Relaxed structures from a DFT study of Si(OEt)4 adsorbed on bare Pt(111)

They can include metastable forms and reference structures, such as a clean host or a free molecule. Learned potentials proposed many of the starting structures, and made any amorphous part.

A slab (C8H20O4Pt64Si), relaxed in r2SCAN+rVV10 with the first 32 atoms held:
97
Lattice="11.1024 0 0 -5.5512 9.615 0 0 0 31" pbc="T T F"
Pt 0 1.603 5
Pt 2.776 1.603 5
Pt 5.551 1.603 5
Pt 8.327 1.603 5
Pt -1.388 4.006 5
Pt 1.388 4.006 5
Pt 4.163 4.006 5
Pt 6.939 4.006 5
Pt -2.776 6.41 5
Pt 0 6.41 5
Pt 2.776 6.41 5
Pt 5.551 6.41 5
Pt -4.163 8.814 5
Pt -1.388 8.814 5
Pt 1.388 8.814 5
Pt 4.163 8.814 5
Pt 1.388 0.801 7.266
Pt 4.163 0.801 7.266
Pt 6.939 0.801 7.266
Pt 9.715 0.801 7.266
Pt 0 3.205 7.266
Pt 2.776 3.205 7.266
Pt 5.551 3.205 7.266
Pt 8.327 3.205 7.266
Pt -1.388 5.609 7.266
Pt 1.388 5.609 7.266
Pt 4.163 5.609 7.266
Pt 6.939 5.609 7.266
Pt -2.776 8.012 7.266
Pt 0 8.012 7.266
Pt 2.776 8.012 7.266
Pt 5.551 8.012 7.266
Pt 5.546 -0.001 9.506
Pt 1.387 2.401 9.504
Pt 4.162 2.399 9.506
Pt 6.938 2.4 9.511
Pt 9.715 2.398 9.507
Pt -0.001 4.807 9.517
Pt 2.777 4.809 9.524
Pt 5.553 4.805 9.508
Pt 8.323 4.805 9.509
Pt -4.165 7.212 9.502
Pt -1.381 7.205 9.518
Pt 1.387 7.205 9.524
Pt 4.158 7.206 9.513
Pt -5.547 9.611 9.505
Pt -2.778 9.608 9.505
Pt 2.777 9.614 9.504
Pt -0.004 1.59 11.796
Pt 2.776 1.585 11.784
Pt 5.551 1.596 11.801
Pt 8.322 1.599 11.8
Pt -1.404 3.983 11.786
Pt 1.383 3.973 11.79
Pt 4.18 3.984 11.792
Pt 6.938 3.994 11.802
Pt -2.791 6.404 11.787
Pt -0.013 6.402 11.813
Pt 2.79 6.4 11.81
Pt 5.565 6.399 11.788
Pt -4.164 8.806 11.8
Pt -1.393 8.818 11.794
Pt 1.383 8.832 11.779
Pt 4.169 8.826 11.779
H 3.701 8.371 14.201
H 2.084 1.62 14.321
H 3.56 3.639 14.287
H -1.784 4.341 14.273
O 0.07 6.298 14.306
O 2.709 6.588 14.288
H 5.355 6.495 14.377
H -1.885 6.844 14.36
O 1.611 4.185 14.713
C 3.57 7.556 14.927
Si 1.469 5.783 14.975
C -1.198 6.28 15
C 2.815 3.486 15.083
C 2.505 2.021 15.25
C -1.703 4.876 15.228
C 4.893 6.925 15.275
H 3.42 1.467 15.473
H -2.698 4.909 15.677
H 5.574 7.682 15.673
H 3.062 7.953 15.808
H -1.041 4.303 15.881
H -1.073 6.827 15.94
H 3.219 3.914 16.01
H 4.769 6.133 16.018
H 1.782 1.859 16.052
O 1.505 6.125 16.564
H 1.049 4.229 17.276
C 1.124 5.262 17.635
H 0.131 5.565 17.984
H 3.121 5.049 18.408
C 2.136 5.37 18.751
H 2.213 6.401 19.098
H 1.841 4.741 19.593

A slab (C8H20O4Pt64Si), relaxed in r2SCAN+rVV10 with the first 32 atoms held:
97
Lattice="11.1024 0 0 -5.5512 9.615 0 0 0 31" pbc="T T F"
Pt 0 1.603 5
Pt 2.776 1.603 5
Pt 5.551 1.603 5
Pt 8.327 1.603 5
Pt -1.388 4.006 5
Pt 1.388 4.006 5
Pt 4.163 4.006 5
Pt 6.939 4.006 5
Pt -2.776 6.41 5
Pt 0 6.41 5
Pt 2.776 6.41 5
Pt 5.551 6.41 5
Pt -4.163 8.814 5
Pt -1.388 8.814 5
Pt 1.388 8.814 5
Pt 4.163 8.814 5
Pt 1.388 0.801 7.266
Pt 4.163 0.801 7.266
Pt 6.939 0.801 7.266
Pt 9.715 0.801 7.266
Pt 0 3.205 7.266
Pt 2.776 3.205 7.266
Pt 5.551 3.205 7.266
Pt 8.327 3.205 7.266
Pt -1.388 5.609 7.266
Pt 1.388 5.609 7.266
Pt 4.163 5.609 7.266
Pt 6.939 5.609 7.266
Pt -2.776 8.012 7.266
Pt 0 8.012 7.266
Pt 2.776 8.012 7.266
Pt 5.551 8.012 7.266
Pt 2.772 0.004 9.508
Pt 5.555 0.001 9.502
Pt -1.388 2.408 9.513
Pt 1.388 2.407 9.509
Pt 4.161 2.406 9.51
Pt 6.937 2.412 9.516
Pt -2.774 4.807 9.523
Pt -0.005 4.809 9.514
Pt 2.774 4.816 9.504
Pt 5.554 4.811 9.514
Pt -4.163 7.213 9.512
Pt -1.391 7.213 9.511
Pt 1.388 7.215 9.507
Pt 4.16 7.214 9.508
Pt 2.774 9.614 9.504
Pt 5.545 9.613 9.504
Pt 0.007 1.592 11.783
Pt 2.773 1.608 11.801
Pt 5.541 1.598 11.788
Pt 8.323 1.591 11.78
Pt -1.37 4.008 11.807
Pt 1.399 4.013 11.792
Pt 4.147 4.014 11.788
Pt 6.921 4.017 11.806
Pt -2.788 6.438 11.796
Pt 0.011 6.427 11.787
Pt 2.772 6.422 11.8
Pt 5.533 6.431 11.791
Pt -4.17 8.828 11.796
Pt -1.389 8.832 11.783
Pt 1.386 8.82 11.8
Pt 4.158 8.82 11.799
H -0.739 6.921 14.22
H -0.547 1.983 14.254
H 6.178 2.175 14.255
H 4.341 3.871 14.295
H 1.257 3.714 14.383
O -1.388 3.845 14.364
O 6.986 4.06 14.365
H -2.389 8.8 14.37
O -2.634 6.177 14.583
C -0.597 2.808 14.979
C 6.192 3.012 14.965
Si 8.405 4.598 14.971
C -1.499 6.957 15.015
C 4.797 3.515 15.229
C 0.779 3.333 15.295
C -1.942 8.374 15.274
H -1.082 8.989 15.549
H 4.176 2.704 15.615
H 1.403 2.526 15.687
H -1.11 2.452 15.876
H 6.681 2.673 15.884
H 4.796 4.339 15.946
H -1.066 6.505 15.915
H 0.735 4.139 16.03
H -2.682 8.414 16.077
O 8.462 4.365 16.582
H 6.891 5.695 16.911
C 7.531 4.999 17.467
H 6.886 4.222 17.89
H -2.211 6.526 18.142
C -2.824 5.726 18.56
H -2.173 5.037 19.098
H -3.526 6.167 19.27

A slab (C8H20O4Pt64Si), relaxed in r2SCAN+rVV10 with the first 32 atoms held:
97
Lattice="11.1024 0 0 -5.5512 9.615 0 0 0 31" pbc="T T F"
Pt 0 1.603 5
Pt 2.776 1.603 5
Pt 5.551 1.603 5
Pt 8.327 1.603 5
Pt -1.388 4.006 5
Pt 1.388 4.006 5
Pt 4.163 4.006 5
Pt 6.939 4.006 5
Pt -2.776 6.41 5
Pt 0 6.41 5
Pt 2.776 6.41 5
Pt 5.551 6.41 5
Pt -4.163 8.814 5
Pt -1.388 8.814 5
Pt 1.388 8.814 5
Pt 4.163 8.814 5
Pt 1.388 0.801 7.266
Pt 4.163 0.801 7.266
Pt 6.939 0.801 7.266
Pt 9.715 0.801 7.266
Pt 0 3.205 7.266
Pt 2.776 3.205 7.266
Pt 5.551 3.205 7.266
Pt 8.327 3.205 7.266
Pt -1.388 5.609 7.266
Pt 1.388 5.609 7.266
Pt 4.163 5.609 7.266
Pt 6.939 5.609 7.266
Pt -2.776 8.012 7.266
Pt 0 8.012 7.266
Pt 2.776 8.012 7.266
Pt 5.551 8.012 7.266
Pt 2.77 0 9.507
Pt 5.549 0 9.508
Pt 1.387 2.412 9.524
Pt 4.161 2.401 9.508
Pt 6.934 2.405 9.506
Pt 9.713 2.403 9.509
Pt -2.774 4.806 9.511
Pt 0.001 4.804 9.523
Pt 2.769 4.805 9.516
Pt 5.55 4.811 9.505
Pt -4.164 7.212 9.509
Pt -1.391 7.21 9.508
Pt 1.384 7.212 9.508
Pt 4.165 7.21 9.504
Pt -5.551 9.613 9.504
Pt 2.777 9.611 9.506
Pt -0.003 1.583 11.785
Pt 2.779 1.593 11.796
Pt 5.546 1.601 11.799
Pt 8.31 1.596 11.778
Pt -1.408 4 11.8
Pt 1.384 4.003 11.828
Pt 4.176 4 11.781
Pt 6.93 4.005 11.796
Pt -2.791 6.411 11.789
Pt -0.001 6.423 11.791
Pt 2.78 6.426 11.778
Pt 5.548 6.41 11.796
Pt -4.167 8.811 11.799
Pt -1.391 8.821 11.787
Pt 1.383 8.819 11.796
Pt 4.162 8.814 11.794
H -2.292 6.411 14.108
H -0.543 1.675 14.198
H 8.056 1.87 14.245
H 3.494 3.949 14.211
H 3.001 6.417 14.222
H -1.099 8.599 14.344
O 1.48 4.202 14.351
O -1.107 3.599 14.693
O -0.359 6.113 14.774
C 2.793 4.393 14.93
C -1.068 2.198 15.016
C -1.674 6.64 14.997
Si 0.099 4.598 15.134
C 8.63 1.674 15.162
C 3.107 5.849 15.159
C -1.586 8.128 15.207
H 8.644 0.594 15.321
H -2.586 8.556 15.302
H 4.141 5.959 15.494
H -0.49 2.051 15.935
H 2.838 3.819 15.859
H -2.146 6.139 15.85
H 2.442 6.292 15.905
H 8.111 2.154 15.994
H -1.004 8.37 16.1
O 0.468 4.431 16.713
H -2.193 4.278 17.301
H -0.453 6.086 17.549
C -0.231 5.041 17.795
C -1.497 4.286 18.142
H -1.264 3.252 18.401
H 0.456 5.045 18.645
H -1.995 4.752 18.995

A slab (C8H20O4Pt64Si), relaxed in r2SCAN+rVV10 with the first 32 atoms held:
97
Lattice="11.1024 0 0 -5.5512 9.615 0 0 0 31" pbc="T T F"
Pt 0 1.603 5
Pt 2.776 1.603 5
Pt 5.551 1.603 5
Pt 8.327 1.603 5
Pt -1.388 4.006 5
Pt 1.388 4.006 5
Pt 4.163 4.006 5
Pt 6.939 4.006 5
Pt -2.776 6.41 5
Pt 0 6.41 5
Pt 2.776 6.41 5
Pt 5.551 6.41 5
Pt -4.163 8.814 5
Pt -1.388 8.814 5
Pt 1.388 8.814 5
Pt 4.163 8.814 5
Pt 1.388 0.801 7.266
Pt 4.163 0.801 7.266
Pt 6.939 0.801 7.266
Pt 9.715 0.801 7.266
Pt 0 3.205 7.266
Pt 2.776 3.205 7.266
Pt 5.551 3.205 7.266
Pt 8.327 3.205 7.266
Pt -1.388 5.609 7.266
Pt 1.388 5.609 7.266
Pt 4.163 5.609 7.266
Pt 6.939 5.609 7.266
Pt -2.776 8.012 7.266
Pt 0 8.012 7.266
Pt 2.776 8.012 7.266
Pt 5.551 8.012 7.266
Pt 5.552 0.001 9.508
Pt -1.386 2.41 9.518
Pt 1.39 2.398 9.506
Pt 4.164 2.402 9.51
Pt 6.938 2.401 9.509
Pt -2.771 4.801 9.52
Pt 0 4.807 9.521
Pt 2.781 4.807 9.505
Pt 5.552 4.809 9.507
Pt -1.382 7.208 9.521
Pt 1.383 7.205 9.516
Pt 4.163 7.213 9.506
Pt 6.937 7.21 9.5
Pt -2.777 9.612 9.507
Pt 2.779 9.612 9.503
Pt 5.548 9.613 9.505
Pt 0.013 1.589 11.786
Pt 2.784 1.597 11.798
Pt 5.549 1.602 11.803
Pt 8.318 1.591 11.786
Pt -1.385 3.999 11.817
Pt 1.414 3.99 11.78
Pt 4.171 3.999 11.798
Pt 6.925 3.998 11.792
Pt -2.793 6.415 11.781
Pt 0.005 6.41 11.815
Pt 2.793 6.403 11.785
Pt 5.55 6.407 11.793
Pt -4.165 8.813 11.789
Pt -1.389 8.826 11.792
Pt 1.392 8.825 11.785
Pt 4.164 8.812 11.797
H -3.189 6.389 14.085
H -0.255 1.613 14.229
H 2.672 6.651 14.236
H 8.504 2.492 14.281
O -1.304 4.075 14.314
O 0.017 6.314 14.326
H 0.729 8.23 14.26
H -3.937 8.687 14.663
H -2.181 8.562 14.761
C 0.78 7.379 14.95
C 9.275 2.883 14.955
C -3.233 6.72 15.142
C -0.734 1.871 15.184
C 2.204 6.947 15.186
C -3.115 8.222 15.218
Si -0.899 5.343 15.274
H 6.913 6.37 15.541
H 9.946 0.953 15.6
H 2.784 7.78 15.592
H 0.031 2.259 15.859
H 8.784 3.169 15.893
O -2.196 6.087 15.9
H 2.252 6.102 15.872
H 0.286 7.671 15.883
H -3.151 8.563 16.255
O -0.031 4.845 16.547
C -0.437 4.845 17.917
H -1.511 4.647 17.988
H -0.672 6.972 18.131
H 0.095 4.019 18.395
H 0.965 6.378 18.481
C -0.1 6.16 18.583
H -0.344 6.12 19.646

The free adsorbate (C8H20O4Si), relaxed in r2SCAN+rVV10:
33
C8H20O4Si
Si -0.159 -0.081 -0.477
C 3.049 -1.526 -0.527
C 1.702 -2.001 -1.023
O 0.886 -0.897 -1.411
H 2.929 -0.918 0.371
H 3.548 -0.93 -1.292
H 3.687 -2.378 -0.282
H 1.198 -2.589 -0.25
H 1.816 -2.632 -1.908
C -3.747 -1.63 -0.933
C -2.243 -1.698 -0.817
O -1.717 -0.373 -0.836
H -4.175 -2.635 -0.934
H -4.17 -1.073 -0.096
H -4.033 -1.128 -1.857
H -1.953 -2.205 0.113
H -1.816 -2.268 -1.651
C -0.31 1.168 2.717
C -0.651 -0.201 2.169
O 0.178 -0.54 1.056
H 0.741 1.212 3.007
H -0.498 1.94 1.969
H -0.919 1.386 3.597
H -0.488 -0.971 2.927
H -1.706 -0.241 1.872
C 1.037 3.662 -0.764
C 1.249 2.175 -0.605
O -0.009 1.514 -0.729
H 0.365 4.038 0.008
H 1.988 4.192 -0.685
H 0.596 3.88 -1.737
H 1.934 1.795 -1.37
H 1.69 1.954 0.376

A slab (C8H20O4Pt64Si), relaxed in rev-vdW-DF2 with the first 32 atoms held:
97
Lattice="11.1835 0 0 -5.5917 9.6852 0 0 0 31.2263" pbc="T T F"
Pt 0 1.615 5.037
Pt 2.796 1.615 5.037
Pt 5.591 1.615 5.037
Pt 8.388 1.615 5.037
Pt -1.398 4.035 5.037
Pt 1.398 4.035 5.037
Pt 4.193 4.035 5.037
Pt 6.99 4.035 5.037
Pt -2.796 6.457 5.037
Pt 0 6.457 5.037
Pt 2.796 6.457 5.037
Pt 5.592 6.457 5.037
Pt -4.193 8.878 5.037
Pt -1.398 8.878 5.037
Pt 1.398 8.878 5.037
Pt 4.193 8.878 5.037
Pt 1.398 0.807 7.319
Pt 4.193 0.807 7.319
Pt 6.99 0.807 7.319
Pt 9.786 0.807 7.319
Pt 0 3.228 7.319
Pt 2.796 3.228 7.319
Pt 5.592 3.228 7.319
Pt 8.388 3.228 7.319
Pt -1.398 5.65 7.319
Pt 1.398 5.65 7.319
Pt 4.193 5.65 7.319
Pt 6.99 5.65 7.319
Pt -2.796 8.07 7.319
Pt 0 8.07 7.319
Pt 2.796 8.07 7.319
Pt 5.592 8.07 7.319
Pt 2.793 0.002 9.576
Pt 5.595 0 9.572
Pt -1.397 2.425 9.581
Pt 1.399 2.423 9.578
Pt 4.192 2.423 9.579
Pt 6.989 2.427 9.583
Pt -2.793 4.841 9.59
Pt -0.005 4.843 9.585
Pt 2.795 4.848 9.574
Pt 5.594 4.845 9.58
Pt -4.194 7.265 9.579
Pt -1.399 7.264 9.579
Pt 1.398 7.265 9.577
Pt 4.191 7.264 9.578
Pt 2.795 9.683 9.574
Pt 5.588 9.683 9.573
Pt 0.007 1.602 11.866
Pt 2.796 1.617 11.881
Pt 5.586 1.609 11.871
Pt 8.385 1.603 11.862
Pt -1.385 4.034 11.894
Pt 1.409 4.039 11.874
Pt 4.184 4.04 11.872
Pt 6.977 4.045 11.885
Pt -2.805 6.476 11.876
Pt 0.008 6.469 11.873
Pt 2.794 6.463 11.882
Pt 5.58 6.47 11.874
Pt -4.197 8.886 11.878
Pt -1.399 8.891 11.865
Pt 1.397 8.881 11.881
Pt 4.19 8.88 11.88
H -0.442 2.014 14.384
H 6.26 2.196 14.384
H -0.713 6.889 14.362
O -1.421 3.814 14.507
H 1.247 3.869 14.543
H 4.38 3.854 14.487
H -2.312 8.822 14.53
O 7.031 4.104 14.575
O -2.621 6.192 14.806
C -0.556 2.832 15.122
C 6.26 3.012 15.132
Si 8.482 4.597 15.169
C -1.452 6.955 15.187
C 4.848 3.477 15.415
C -1.853 8.391 15.436
C 0.786 3.446 15.454
H -0.964 8.991 15.686
H 4.242 2.633 15.779
H 1.464 2.673 15.848
H -1.051 2.426 16.019
H 6.755 2.638 16.045
H -0.992 6.508 16.087
H 0.685 4.246 16.203
H 4.831 4.282 16.164
H -2.579 8.463 16.261
O 8.583 4.322 16.784
H 7.071 5.708 17.22
C 7.703 4.958 17.728
H 7.035 4.183 18.143
H -2.029 6.406 18.426
C -2.667 5.607 18.83
H -2.024 4.864 19.322
H -3.334 6.047 19.587

A slab (C8H20O4Pt64Si), relaxed in vdW-DF2 with the first 32 atoms held:
97
Lattice="11.6431 0 0 -5.8215 10.0832 0 0 0 32.5097" pbc="T T F"
Pt 0 1.681 5.243
Pt 2.911 1.681 5.243
Pt 5.821 1.681 5.243
Pt 8.732 1.681 5.243
Pt -1.456 4.201 5.243
Pt 1.456 4.201 5.243
Pt 4.366 4.201 5.243
Pt 7.277 4.201 5.243
Pt -2.911 6.722 5.243
Pt 0 6.722 5.243
Pt 2.911 6.722 5.243
Pt 5.821 6.722 5.243
Pt -4.366 9.243 5.243
Pt -1.456 9.243 5.243
Pt 1.456 9.243 5.243
Pt 4.366 9.243 5.243
Pt 1.456 0.84 7.62
Pt 4.366 0.84 7.62
Pt 7.277 0.84 7.62
Pt 10.188 0.84 7.62
Pt 0 3.361 7.62
Pt 2.911 3.361 7.62
Pt 5.821 3.361 7.62
Pt 8.732 3.361 7.62
Pt -1.456 5.882 7.62
Pt 1.456 5.882 7.62
Pt 4.366 5.882 7.62
Pt 7.277 5.882 7.62
Pt -2.911 8.402 7.62
Pt 0 8.402 7.62
Pt 2.911 8.402 7.62
Pt 5.821 8.402 7.62
Pt 2.907 0.004 9.97
Pt 5.825 0.001 9.966
Pt -1.455 2.524 9.973
Pt 1.456 2.524 9.971
Pt 4.364 2.524 9.972
Pt 7.276 2.527 9.973
Pt -2.906 5.043 9.976
Pt -0.004 5.042 9.977
Pt 2.909 5.049 9.969
Pt 5.821 5.047 9.97
Pt -4.368 7.565 9.972
Pt -1.456 7.565 9.971
Pt 1.456 7.565 9.971
Pt 4.363 7.564 9.974
Pt 2.911 10.082 9.969
Pt 5.817 10.081 9.967
Pt 0.007 1.671 12.363
Pt 2.911 1.688 12.382
Pt 5.816 1.681 12.368
Pt 8.727 1.673 12.359
Pt -1.446 4.202 12.378
Pt 1.466 4.208 12.371
Pt 4.357 4.21 12.371
Pt 7.265 4.217 12.362
Pt -2.922 6.743 12.365
Pt 0.009 6.738 12.367
Pt 2.909 6.732 12.384
Pt 5.809 6.738 12.375
Pt 1.453 9.249 12.382
Pt 4.362 9.248 12.381
Pt -4.37 9.254 12.377
Pt -1.459 9.261 12.361
H -0.467 2.175 15.148
H 6.721 2.414 15.115
H -0.73 7.019 15.058
H 4.748 3.983 15.201
H 1.151 4.105 15.242
H -2.288 8.997 15.203
O -1.543 3.923 15.267
O 7.386 4.357 15.444
O -2.634 6.373 15.616
C -0.593 2.983 15.874
C 6.636 3.179 15.894
C -1.419 7.141 15.902
Si 8.885 4.773 15.992
C 5.177 3.566 16.117
C -1.791 8.607 16.096
C 0.74 3.671 16.158
H -0.888 9.199 16.272
H 4.595 2.68 16.393
H 1.46 2.94 16.54
H -1.032 2.574 16.786
H 7.084 2.786 16.812
H -0.933 6.741 16.799
H 5.086 4.31 16.912
H 0.622 4.463 16.901
H -2.466 8.728 16.948
O 9.041 4.483 17.615
H 7.32 5.574 18.148
C 8.166 5.071 18.627
H -2.337 6.896 18.917
H 7.775 4.243 19.225
C -2.694 6.047 19.503
H -1.834 5.549 19.954
H -3.334 6.428 20.303
